Relaxed structures from a DFT study of the aqueous equilibrium [Cu(C3H2O4)(H2O)3] + C3H2O4²⁻ ⇌ [Cu(C3H2O4)2(H2O)]²⁻ + 2 H2O; ligand, in any protonation state: malonate

They can include metastable forms and fragments. Learned potentials proposed many of the starting structures.

A dissolved species (6 C, 1 Cu, 4 H and 8 O atoms, charge -2, doublet), relaxed in B3LYP-D4 in a continuum of water:
19
pbc="F F F"
Cu -0.017 -0.014 0.01
O 0.011 -1.693 1.006
C 0.939 -2.584 0.944
O 0.949 -3.586 1.676
C 2.038 -2.403 -0.099
C 2.696 -1.027 -0.112
O 1.931 0.009 -0.135
O 3.934 -0.94 -0.132
H 2.8 -3.18 0.024
H 1.563 -2.538 -1.087
O -1.954 0.02 0.261
C -2.695 1.071 0.211
O -3.933 1.018 0.294
C -2.008 2.428 0.082
C -0.965 2.519 -1.027
O -0.063 1.601 -1.086
O -0.99 3.477 -1.816
H -2.758 3.215 -0.046
H -1.477 2.607 1.034

A dissolved species (6 C, 1 Cu, 8 H and 10 O atoms, charge -2, doublet), relaxed in B3LYP-D4 in a continuum of water:
25
pbc="F F F"
Cu 0.323 0.523 0.252
O 1.347 1.488 -1.116
C 1.377 2.768 -1.232
O 2.079 3.345 -2.08
C 0.484 3.598 -0.313
C 0.557 3.248 1.171
O 0.447 2.011 1.509
O 0.688 4.156 2.007
H -0.557 3.412 -0.631
H 0.698 4.663 -0.452
O -0.095 -3.199 1.512
C 0.084 -4.009 0.551
O 0.301 -5.235 0.689
C 0.04 -3.475 -0.898
C -0.363 -2.019 -0.957
O 0.575 -1.171 -0.737
O -1.56 -1.71 -1.154
H 1.045 -3.609 -1.325
H -0.664 -4.098 -1.469
O -0.4 -0.607 1.79
O -1.811 0.906 -0.633
H -2.447 1.036 0.086
H -0.257 -1.598 1.664
H -0.007 -0.371 2.644
H -1.884 -0.054 -0.879

A dissolved species (6 C, 1 Cu, 6 H and 9 O atoms, charge -2, doublet), relaxed in B3LYP-D4 in a continuum of water:
22
pbc="F F F"
Cu 0.31 -0.757 -0.218
O 2.972 -0.765 -3.236
C 2.424 -0.622 -2.132
O 1.169 -0.853 -1.95
C 3.242 -0.112 -0.947
C 3.103 -0.902 0.353
O 1.915 -1.162 0.783
O 4.121 -1.24 0.974
H 2.883 0.911 -0.734
H 4.298 -0.049 -1.228
O -1.108 -0.998 1.275
C -2.007 -0.729 0.415
O -1.665 -0.693 -0.81
C -3.386 -0.335 0.84
C -3.479 1.193 1.091
O -2.454 1.905 0.884
O -4.589 1.62 1.486
H -3.664 -0.852 1.77
H -4.116 -0.595 0.06
O 0.134 1.533 0.094
H 0.696 1.823 0.827
H -0.798 1.678 0.404

A dissolved species (6 C, 1 Cu, 6 H and 9 O atoms, charge -2, doublet), relaxed in B3LYP-D4 in a continuum of water:
22
pbc="F F F"
Cu -0.358 0.101 -0.2
O -1.213 0.447 1.543
C -0.824 1.342 2.38
O -1.418 1.566 3.449
C 0.439 2.132 2.043
C 0.445 2.756 0.648
O 0.182 1.995 -0.352
O 0.724 3.962 0.52
H 1.282 1.418 2.077
H 0.61 2.904 2.8
O -0.664 -1.831 0.08
C 0.106 -2.758 -0.366
O -0.153 -3.968 -0.234
C 1.401 -2.339 -1.058
C 1.216 -1.317 -2.179
O 0.546 -0.253 -1.916
O 1.731 -1.53 -3.291
H 1.925 -3.221 -1.439
H 2.035 -1.861 -0.29
O -2.427 0.449 -1.31
H -2.443 -0.068 -2.131
H -3.144 0.074 -0.775

A dissolved species (6 C, 1 Cu, 10 H and 11 O atoms, charge -2, doublet), relaxed in B3LYP-D4 in a continuum of water:
28
pbc="F F F"
Cu -0.282 -0.335 0.788
O -0.418 0.426 2.591
C -0.913 1.576 2.881
O -1.039 1.97 4.054
C -1.323 2.5 1.737
C -2.179 1.867 0.643
O -1.795 0.752 0.136
O -3.2 2.463 0.254
H -0.388 2.833 1.252
H -1.83 3.382 2.14
O -0.164 -1.124 -1.049
C 0.877 -1.634 -1.584
O 1.822 -2.159 -0.94
C 0.976 -1.532 -3.089
C 1.558 -0.175 -3.546
O 1.817 0.705 -2.674
O 1.738 -0.035 -4.782
H -0.022 -1.631 -3.543
H 1.617 -2.33 -3.489
O -1.92 -2.136 1.382
O 1.163 -1.604 1.494
O 1.438 1.205 -0.023
H -2.059 -2.083 2.34
H -2.76 -1.833 1.004
H 1.571 -1.915 0.624
H 1.856 -1.118 1.967
H 1.578 0.96 -0.973
H 2.281 1.005 0.41

A dissolved species (6 C, 1 Cu, 10 H and 11 O atoms, charge -2, doublet), relaxed in B3LYP-D4 in a continuum of water:
28
pbc="F F F"
Cu -0.842 0.136 -0.073
O -0.501 1.042 1.65
C -0.966 0.669 2.787
O -0.78 1.318 3.832
C -1.744 -0.643 2.856
C -2.841 -0.815 1.808
O -2.548 -0.587 0.578
O -3.969 -1.198 2.165
H -1.014 -1.453 2.684
H -2.167 -0.771 3.858
O 0.864 0.949 -0.734
C 1.579 0.535 -1.707
O 1.137 -0.122 -2.685
C 3.061 0.82 -1.617
C 3.808 -0.249 -0.788
O 3.138 -1.152 -0.209
O 5.059 -0.143 -0.742
H 3.511 0.851 -2.62
H 3.233 1.792 -1.131
O -2.044 2.152 -0.906
O 0.56 -1.789 0.421
O -1.235 -0.748 -1.891
H -1.787 2.322 -1.825
H -2.991 1.948 -0.955
H 0.318 -2.527 -0.156
H 1.473 -1.531 0.137
H -0.376 -0.539 -2.38
H -1.938 -0.268 -2.356

A dissolved species (6 C, 1 Cu, 4 H and 8 O atoms, charge -2, doublet), relaxed in B3LYP-D4 in a continuum of water:
19
pbc="F F F"
Cu -0.007 0.202 0.52
O -1.935 0.508 0.446
C -2.526 1.35 -0.329
O -3.749 1.56 -0.273
C -1.684 2.078 -1.372
C -0.414 2.729 -0.833
O 0.371 2.013 -0.105
O -0.156 3.907 -1.13
H -1.364 1.319 -2.108
H -2.295 2.823 -1.891
O 1.918 -0.055 0.719
C 2.521 -1.193 0.732
O 3.739 -1.299 0.947
C 1.698 -2.443 0.433
C 0.407 -2.573 1.235
O -0.387 -1.559 1.272
O 0.141 -3.647 1.798
H 2.315 -3.337 0.571
H 1.407 -2.384 -0.631

A dissolved species (6 C, 1 Cu, 8 H and 10 O atoms, charge -2, doublet), relaxed in B3LYP-D4 in a continuum of water:
25
pbc="F F F"
Cu 0.2 0.068 0.705
O 0.943 2.421 -2.431
C 1.435 1.736 -3.38
O 2.004 2.222 -4.385
C 1.346 0.196 -3.313
C 0.476 -0.263 -2.163
O 1.057 -0.363 -1.025
O -0.746 -0.461 -2.354
H 2.371 -0.186 -3.195
H 0.949 -0.167 -4.271
O -0.892 0.482 4.588
C -0.654 0.011 3.463
O -0.275 0.743 2.476
C -0.854 -1.483 3.221
C 0.287 -2.198 2.502
O 0.759 -1.669 1.428
O 0.705 -3.279 2.95
H -1.065 -1.986 4.17
H -1.744 -1.581 2.575
O -1.956 -0.51 0.02
O 0.151 1.998 0.039
H -1.656 -0.526 -0.929
H -2.55 0.252 0.089
H 0.417 2.109 -0.926
H -0.709 2.432 0.146

A dissolved species (6 C, 1 Cu, 10 H and 11 O atoms, charge -2, doublet), relaxed in B3LYP-D4 in a continuum of water:
28
pbc="F F F"
Cu -0.122 -0.053 -0.166
O -3.093 4.511 -2.06
C -2.401 3.604 -1.542
O -1.193 3.359 -1.846
C -3.09 2.737 -0.464
C -2.113 1.782 0.183
O -1.494 2.102 1.213
O -1.911 0.678 -0.455
H -3.904 2.187 -0.959
H -3.531 3.409 0.286
O 3.075 -3.401 3.315
C 2.384 -2.826 2.441
O 1.118 -2.745 2.465
C 3.154 -2.175 1.27
C 2.218 -1.701 0.182
O 1.704 -0.537 0.356
O 1.944 -2.457 -0.775
H 3.869 -2.91 0.875
H 3.72 -1.327 1.686
O -0.761 -1.326 1.294
O 0.579 1.486 -1.311
O -0.315 -1.577 -1.886
H -0.018 -1.884 1.685
H -1.448 -1.942 0.994
H -0.112 2.203 -1.47
H 1.353 1.924 -0.926
H -0.17 -1.13 -2.734
H 0.559 -1.989 -1.65

A dissolved species (6 C, 1 Cu, 6 H and 9 O atoms, charge -2, doublet), relaxed in B3LYP-D4 in a continuum of water:
22
pbc="F F F"
Cu -0.048 0.273 0.324
O 1.397 1.279 -0.568
C 2.581 0.823 -0.771
O 3.486 1.507 -1.28
C 2.86 -0.629 -0.388
C 2.461 -0.994 1.041
O 1.268 -0.708 1.422
O 3.283 -1.568 1.777
H 2.254 -1.26 -1.062
H 3.917 -0.863 -0.553
O -1.48 -0.825 1.124
C -2.521 -1.233 0.491
O -3.431 -1.878 1.04
C -2.613 -0.927 -1.003
C -2.392 0.541 -1.362
O -3.216 1.123 -2.09
O -1.337 1.117 -0.91
H -1.81 -1.502 -1.499
H -3.576 -1.268 -1.396
O -0.331 1.947 1.986
H -1.138 2.447 1.786
H 0.384 2.596 1.893

A dissolved species (6 C, 1 Cu, 8 H and 10 O atoms, charge -2, doublet), relaxed in B3LYP-D4 in a continuum of water:
25
pbc="F F F"
Cu -0.481 -0.553 -0.025
O 0.289 -1.8 1.288
C -0.089 -1.864 2.516
O 0.378 -2.69 3.318
C -1.132 -0.856 2.995
C -2.384 -0.77 2.125
O -2.228 -0.595 0.86
O -3.505 -0.845 2.656
H -1.411 -1.073 4.031
H -0.652 0.139 2.965
O 2.504 3.033 -3.431
C 1.848 2.367 -2.595
O 0.581 2.291 -2.575
C 2.661 1.598 -1.531
C 1.758 0.93 -0.518
O 1.459 1.505 0.546
O 1.268 -0.206 -0.876
H 3.27 0.85 -2.062
H 3.34 2.31 -1.04
O -1.231 0.833 -1.328
O -0.954 -2.281 -1.545
H -0.514 1.391 -1.763
H -1.844 1.452 -0.902
H -1.759 -2.078 -2.049
H -1.171 -3.092 -1.06

A dissolved species (6 C, 1 Cu, 6 H and 9 O atoms, charge -2, doublet), relaxed in B3LYP-D4 in a continuum of water:
22
pbc="F F F"
Cu 0.31 -0.013 -0.26
O -0.439 1.427 -1.383
C -1.579 1.374 -1.972
O -1.988 2.273 -2.728
C -2.471 0.165 -1.696
C -1.787 -1.188 -1.886
O -0.664 -1.382 -1.294
O -2.341 -2.061 -2.578
H -3.373 0.217 -2.315
H -2.773 0.224 -0.636
O 0.868 -1.429 1.001
C 1.077 -1.245 2.255
O 1.502 -2.143 3.004
C 0.757 0.129 2.838
C 1.394 1.299 2.091
O 1.227 1.361 0.818
O 2.028 2.159 2.727
H 1.039 0.163 3.896
H -0.338 0.261 2.766
O 2.225 -0.277 -1.639
H 3.021 -0.103 -1.114
H 2.303 -1.21 -1.895

A dissolved species (6 C, 1 Cu, 8 H and 10 O atoms, charge -2, doublet), relaxed in B3LYP-D4 in a continuum of water:
25
pbc="F F F"
Cu 0.772 -0.055 -0.79
O 0.473 1.034 -2.383
C -0.143 2.164 -2.386
O -0.287 2.84 -3.419
C -0.74 2.662 -1.073
C 0.201 2.629 0.129
O 0.856 1.546 0.359
O 0.287 3.629 0.862
H -1.136 3.673 -1.207
H -1.583 1.991 -0.834
O 1.582 -1.197 0.577
C 1.297 -1.454 1.803
O 2.052 -2.131 2.526
C -0.025 -0.954 2.384
C -1.042 -2.112 2.427
O -1.203 -2.724 3.51
O -1.645 -2.391 1.345
H 0.162 -0.602 3.406
H -0.426 -0.134 1.779
O -1.36 -0.768 -0.701
O 1.305 -1.584 -2.124
H -1.573 -1.27 -1.501
H -1.474 -1.414 0.062
H 1.623 -1.243 -2.976
H 2.026 -2.133 -1.774

A dissolved species with 12 outer waters (6 C, 1 Cu, 30 H and 21 O atoms, charge -2, doublet), relaxed in B3LYP-D4 in a continuum of water:
58
pbc="F F F"
Cu 0.683 -0.359 0.352
O -0.091 -0.158 2.162
C -0.288 0.959 2.755
O -1.205 1.118 3.589
C 0.659 2.109 2.456
C 0.75 2.516 0.991
O 0.814 1.605 0.096
O 0.794 3.733 0.712
H 1.671 1.774 2.744
H 0.402 2.982 3.064
O 0.72 -2.286 0.683
C 1.317 -3.194 0.013
O 1.017 -4.402 0.122
C 2.46 -2.794 -0.911
C 2.164 -1.62 -1.832
O 1.629 -0.567 -1.357
O 2.483 -1.703 -3.043
H 2.792 -3.658 -1.494
H 3.293 -2.477 -0.259
O -1.436 -0.404 -0.53
H -1.503 -0.603 -1.491
H -1.97 -1.087 -0.058
O -1.682 -0.643 -3.304
H -0.795 -0.48 -3.695
H -2.095 0.249 -3.302
O 1.49 4.622 -1.841
H 1.279 4.36 -0.916
H 1.132 3.865 -2.348
O -2.905 -2.202 0.961
H -2.992 -1.748 1.829
H -2.363 -2.998 1.156
O 0.855 0.087 -4.288
H 1.535 -0.536 -3.923
H 1.04 0.17 -5.235
O 3.588 -3.938 -4.198
H 3.196 -3.137 -3.776
H 3.761 -3.673 -5.114
O -2.989 -1.055 3.573
H -2.301 -1.722 3.785
H -2.46 -0.224 3.561
O 0.239 2.221 -2.59
H 0.548 1.489 -3.171
H 0.452 1.947 -1.67
O -1.263 -4.404 1.636
H -1.586 -5.305 1.784
H -0.439 -4.488 1.088
O 0.403 5.761 2.537
H 0.782 6.541 2.107
H 0.556 5.026 1.896
O -2.46 2.037 -3.007
H -1.497 2.201 -2.841
H -2.669 2.548 -3.803
O -1.761 3.54 4.78
H -2.436 3.329 5.442
H -1.55 2.673 4.357
O -0.611 -2.555 3.655
H -0.351 -1.783 3.11
H -0.805 -3.261 2.999

A dissolved species with 12 outer waters (6 C, 1 Cu, 30 H and 21 O atoms, charge -2, doublet), relaxed in B3LYP-D4 in a continuum of water:
58
pbc="F F F"
Cu 0.458 0.444 0.369
O -0.323 0.588 2.156
C -0.022 1.462 3.035
O -0.566 1.475 4.163
C 1.06 2.487 2.723
C 0.982 3.144 1.349
O 0.823 2.39 0.322
O 1.113 4.379 1.268
H 2.021 1.942 2.757
H 1.083 3.257 3.501
O 0.331 -1.536 0.527
C 0.977 -2.411 -0.146
O 0.694 -3.628 -0.109
C 2.166 -1.963 -0.984
C 1.933 -0.734 -1.85
O 1.416 0.305 -1.325
O 2.287 -0.754 -3.051
H 2.524 -2.795 -1.596
H 2.964 -1.695 -0.269
O -1.619 0.61 -0.654
H -1.572 0.143 -1.526
H -2.312 0.142 -0.126
O -1.938 -0.943 4.645
H -1.483 -0.089 4.471
H -1.858 -1.438 3.802
O -3.498 -0.62 0.908
H -2.945 -1.294 1.382
H -4.143 -1.134 0.4
O 0.525 1.16 -4.176
H 0.477 1.897 -3.521
H 1.253 0.585 -3.851
O -1.376 -0.527 -3.125
H -0.746 0.092 -3.575
H -2.191 -0.485 -3.646
O 0.241 3.226 -2.305
H -0.736 3.255 -2.176
H 0.559 2.91 -1.429
O 1.964 -5.578 -1.591
H 1.528 -4.87 -1.061
H 1.744 -6.4 -1.127
O 3.286 -3.004 -4.277
H 2.936 -2.195 -3.83
H 3.654 -2.681 -5.113
O -1.749 -2.275 2.169
H -0.97 -1.987 1.635
H -1.806 -3.236 1.97
O -2.418 3.057 -1.543
H -3.093 2.903 -2.22
H -2.209 2.159 -1.178
O 1.083 5.702 -1.177
H 0.788 4.974 -1.763
H 1.112 5.26 -0.297
O -1.355 -4.858 1.241
H -1.988 -5.159 0.571
H -0.629 -4.424 0.728
O 0.08 3.251 6.155
H -0.145 2.617 5.432
H -0.371 2.899 6.937

A dissolved species with 12 outer waters (6 C, 1 Cu, 32 H and 22 O atoms, charge -2, doublet), relaxed in B3LYP-D4 in a continuum of water:
61
pbc="F F F"
Cu -0.55 -0.025 -0.205
O 0.557 1.619 -0.515
C 1.473 1.702 -1.398
O 2 2.802 -1.701
C 1.97 0.439 -2.079
C 0.906 -0.505 -2.629
O -0.229 -0.576 -2.046
O 1.186 -1.21 -3.62
H 2.516 -0.138 -1.312
H 2.682 0.689 -2.873
O 1.281 -1.221 0.661
C 1.506 -1.083 1.897
O 1.91 -2.007 2.655
C 1.252 0.298 2.505
C -0.237 0.586 2.68
O -0.998 0.514 1.65
O -0.681 0.896 3.804
H 1.755 0.391 3.472
H 1.648 1.055 1.813
O -1.684 -1.764 0.051
O -2.641 1.06 -0.867
H -1.038 -2.508 0.104
H -2.179 -1.976 -0.778
H -3.236 0.825 -0.124
H -3.011 0.648 -1.685
O 2.207 -1.755 5.392
H 2.095 -1.804 4.414
H 1.708 -0.951 5.659
O -0.231 -3.594 -2.937
H 0.066 -3.674 -2.002
H 0.243 -2.802 -3.276
O 0.404 -3.576 -0.213
H 0.887 -2.746 0.042
H 0.656 -4.196 0.505
O -2.706 -2.63 -2.356
H -3.341 -3.361 -2.36
H -1.835 -3.019 -2.644
O 3.797 3.148 -3.75
H 3.158 3.006 -3.011
H 3.896 4.11 -3.804
O 1.494 -4.66 2.121
H 1.664 -3.703 2.32
H 0.891 -4.956 2.82
O 1.579 4.913 0.037
H 0.62 5.024 0.111
H 1.687 4.15 -0.578
O -3.73 0.558 1.656
H -4.038 -0.348 1.81
H -2.756 0.524 1.816
O 0.773 0.574 6.078
H 0.117 0.422 6.774
H 0.242 0.718 5.253
O -0.261 4.237 -3.027
H -0.805 4.046 -2.229
H 0.602 3.855 -2.789
O -1.47 3.52 -0.592
H -0.628 3.054 -0.405
H -2.07 2.754 -0.747
O -3.449 -0.137 -3.193
H -3.227 -1.075 -2.977
H -4.4 -0.137 -3.378

A dissolved species with 12 outer waters (6 C, 1 Cu, 32 H and 22 O atoms, charge -2, doublet), relaxed in B3LYP-D4 in a continuum of water:
61
pbc="F F F"
Cu 0.212 -0.647 -0.352
O 1.676 0.668 -0.795
C 2.821 0.333 -1.263
O 3.714 1.157 -1.539
C 3.11 -1.153 -1.464
C 2.019 -1.91 -2.207
O 0.82 -1.842 -1.767
O 2.319 -2.589 -3.213
H 3.183 -1.599 -0.458
H 4.069 -1.279 -1.974
O 1.407 -1.544 1.449
C 1.346 -0.953 2.565
O 1.404 -1.542 3.682
C 1.183 0.568 2.565
C -0.177 1.023 2.049
O -0.616 0.565 0.951
O -0.837 1.862 2.715
H 1.348 0.97 3.569
H 1.934 0.99 1.88
O -1.318 -2.036 0.055
O -1.377 0.372 -1.859
H -0.904 -2.825 0.503
H -1.683 -2.369 -0.779
H -2.257 0.241 -1.437
H -1.419 -0.067 -2.742
O -0.721 -3.355 4.015
H -0.457 -4.015 4.674
H 0.023 -2.712 3.995
O 0.037 -3.125 -4.613
H 0.303 -3.281 -5.532
H 0.885 -2.983 -4.117
O -3.745 0.345 -0.402
H -4.531 0.608 -0.904
H -3.536 1.124 0.164
O 3.133 3.864 -1.845
H 3.395 2.918 -1.768
H 2.315 3.885 -1.301
O -2.94 2.553 1.106
H -2.222 2.334 1.757
H -3.529 3.182 1.548
O -3.084 4.468 -3.121
H -3.813 3.882 -3.373
H -2.565 3.949 -2.458
O 0.966 3.294 -0.182
H 1.248 2.363 -0.335
H 0.061 3.32 -0.566
O -0.039 2.869 5.135
H -0.747 3.484 5.376
H -0.315 2.5 4.26
O 2.713 -3.984 3.555
H 2.223 -4.495 2.894
H 2.238 -3.119 3.583
O -1.416 -0.806 -4.342
H -0.908 -1.651 -4.444
H -2.313 -1.014 -4.646
O -1.593 3.074 -1.276
H -1.467 2.15 -1.599
H -2.111 2.966 -0.445
O 0.088 -3.91 1.373
H -0.298 -3.91 2.276
H 0.744 -3.171 1.422
